Relaxed point defects in YBiO3 (R3c)

Each is one defect in a periodic cell, named by the atoms that it adds and removes. Nearby atoms may have rearranged, and its site needn't be the most stable one. Unless it was free, the lattice is the bulk crystal's, which may come from another functional.

Na in place of one Y atom (Bi12NaO36Y11, charge -2), loosely relaxed in r2SCAN:
60
Lattice="6.0545 -6.9911 -5.0082 -3.0273 8.7389 -5.0082 6.0545 6.9911 5.0082" pbc="T T T"
O 2.292 3.343 -8.363
Bi 3.039 1.755 -7.046
O 4.447 -0.261 -5.868
O 4.072 3.995 -5.873
O 1.376 5.043 -5.851
O 3.634 6.817 -5.865
O 6.708 1.54 -5.848
O 7.465 5.05 -5.846
Y 3.053 -1.771 -5.001
Y 6.074 3.513 -5.01
Bi 6.065 -0.021 -4.341
Bi 3.043 5.27 -4.339
O 8.028 -3.051 -3.404
O 4.687 -1.948 -3.39
O 2.388 -0.206 -3.354
O 8.463 -0.216 -3.37
O 5.05 2.181 -3.362
O 1.641 3.284 -3.37
O 5.412 5.034 -3.367
O -0.623 5.054 -3.399
O 2.021 7.412 -3.37
O 4.675 8.473 -3.362
O -1.291 8.563 -3.366
O 7.682 3.275 -3.349
O 8.073 7.318 -3.346
O 2.405 10.237 -3.31
Y 6.038 -3.461 -2.517
Y 3.032 1.765 -2.52
Y 9.059 1.755 -2.512
Y 0.026 6.988 -2.521
Y 6.061 6.958 -2.492
Y 3.044 12.207 -2.508
Bi 2.955 -1.743 -1.788
Bi 9.108 -1.699 -1.798
Bi 0.03 3.45 -1.804
Bi 6.046 3.459 -1.801
Bi 3.059 8.743 -1.805
O 9.923 0.357 -0.903
O 7.347 1.563 -0.888
O 1.382 1.692 -0.914
O 3.712 3.305 -0.89
O 1.051 5.692 -0.867
O 4.043 10.826 -0.888
O 3.802 13.659 -0.9
O 3.992 0.457 -0.837
O 9.726 3.239 -0.833
O 7.077 5.669 -0.815
O 4.437 6.734 -0.83
O 6.654 8.509 -0.831
Y 6.013 0.03 0.006
Y 3.043 5.214 0
Y 6.053 10.491 -0.007
Bi 2.872 1.731 0.66
Bi 9.162 1.651 0.661
Bi 6.073 6.987 0.702
Bi 3.076 12.345 0.667
O 8.085 3.947 1.661
O 4.673 5.008 1.675
O 5.048 9.174 1.675
Na 6.041 6.98 4.837

Na in place of one Y atom (Bi12NaO36Y11), loosely relaxed in r2SCAN:
60
Lattice="6.0545 -6.9911 -5.0082 -3.0273 8.7389 -5.0082 6.0545 6.9911 5.0082" pbc="T T T"
O 2.262 3.325 -8.406
Bi 3.03 1.709 -7.007
O 4.39 -0.278 -5.933
O 6.658 1.501 -5.886
O 4.078 4.011 -5.919
O 1.371 4.978 -5.89
O 7.471 5.044 -5.854
O 3.577 6.845 -5.91
Y 6.059 3.496 -5.079
Bi 6.025 -0.064 -4.362
Bi 2.983 5.286 -4.382
O 4.671 -1.984 -3.457
O 8.068 -3.061 -3.41
O 2.392 -0.209 -3.353
O 8.405 -0.218 -3.353
O 5.077 2.188 -3.368
O -0.605 4.979 -3.415
O 5.402 4.992 -3.352
O 1.991 7.41 -3.427
O -1.288 8.566 -3.417
O 1.643 3.262 -3.338
O 7.652 3.308 -3.335
O 8.067 7.284 -3.301
O 4.659 8.472 -3.342
O 2.37 10.224 -3.29
Y 6.052 -3.451 -2.558
Y 0.027 6.944 -2.558
Y 3.061 1.739 -2.494
Y 9.029 1.76 -2.485
Y 6.021 6.951 -2.461
Bi 6.046 3.505 -1.893
Bi 2.953 -1.768 -1.789
Bi 9.041 -1.724 -1.77
Bi 0.075 3.506 -1.77
Bi 3.04 8.768 -1.784
O 7.044 1.876 -0.966
O 4.14 3.434 -0.966
O 6.926 5.218 -0.931
O 1.039 5.611 -0.892
O 4.054 10.797 -0.915
O 3.791 13.67 -0.911
O 9.723 0.39 -0.835
O 3.962 0.464 -0.788
O 1.51 1.839 -0.837
O 9.729 3.203 -0.801
O 4.444 6.784 -0.762
O 6.753 8.389 -0.802
Y 6.008 0.064 0.007
Y 3.077 5.21 0.018
Y 9.049 5.188 -0.015
Y 6.061 10.431 -0.022
Bi 3.061 12.358 0.662
Bi 2.895 1.584 0.81
Bi 9.262 1.728 0.809
Bi 5.956 7.048 0.838
O 5.05 9.011 1.642
O 8.092 3.944 1.678
O 4.651 5.092 1.73
Y 6.056 3.481 2.462
Na 6.009 7.01 4.816

Na in place of one Y atom (Bi12NaO36Y11, charge -1, atomic moments summing to 0.9 μB), loosely relaxed in r2SCAN:
60
Lattice="6.0545 -6.9911 -5.0082 -3.0273 8.7389 -5.0082 6.0545 6.9911 5.0082" pbc="T T T"
O 2.259 3.341 -8.373
Bi 3.043 1.747 -7.026
O 4.425 -0.248 -5.89
O 6.706 1.537 -5.853
O 4.073 4 -5.886
O 1.367 5.03 -5.866
O 3.629 6.825 -5.886
O 7.464 5.052 -5.843
Y 3.043 -1.772 -5.007
Y 6.067 3.51 -5.025
Bi 6.059 -0.026 -4.35
Bi 3.01 5.272 -4.355
O 8.054 -3.067 -3.412
O 4.685 -1.959 -3.411
O 2.376 -0.213 -3.365
O 8.445 -0.214 -3.365
O 5.057 2.185 -3.361
O 1.654 3.286 -3.369
O -0.612 5.039 -3.41
O 2.013 7.41 -3.395
O 4.679 8.487 -3.362
O -1.275 8.599 -3.376
O 7.667 3.293 -3.324
O 5.409 5.014 -3.338
O 8.088 7.299 -3.32
O 2.387 10.234 -3.307
Y 6.05 -3.459 -2.533
Y 3.036 1.743 -2.522
Y 9.066 1.762 -2.503
Y 0.026 6.986 -2.532
Y 6.051 6.968 -2.487
Y 3.043 12.21 -2.511
Bi 2.965 -1.758 -1.787
Bi 9.092 -1.715 -1.795
Bi 0.039 3.473 -1.811
Bi 6.037 3.471 -1.824
Bi 3.056 8.754 -1.8
O 9.826 0.374 -0.872
O 7.234 1.698 -0.917
O 1.449 1.767 -0.888
O 3.884 3.344 -0.918
O 1.047 5.678 -0.877
O 4.051 10.809 -0.902
O 3.804 13.663 -0.899
O 3.992 0.454 -0.833
O 9.738 3.235 -0.821
O 7 5.516 -0.825
O 4.434 6.753 -0.82
O 6.705 8.455 -0.825
Y 6.014 0.032 0.006
Y 3.049 5.226 0.004
Y 6.059 10.456 -0.014
Bi 2.906 1.681 0.71
Bi 9.208 1.7 0.728
Bi 6.047 6.971 0.732
Bi 3.08 12.355 0.669
O 8.096 3.937 1.669
O 4.675 5.035 1.684
O 5.061 9.129 1.67
Na 6.035 7.004 4.825
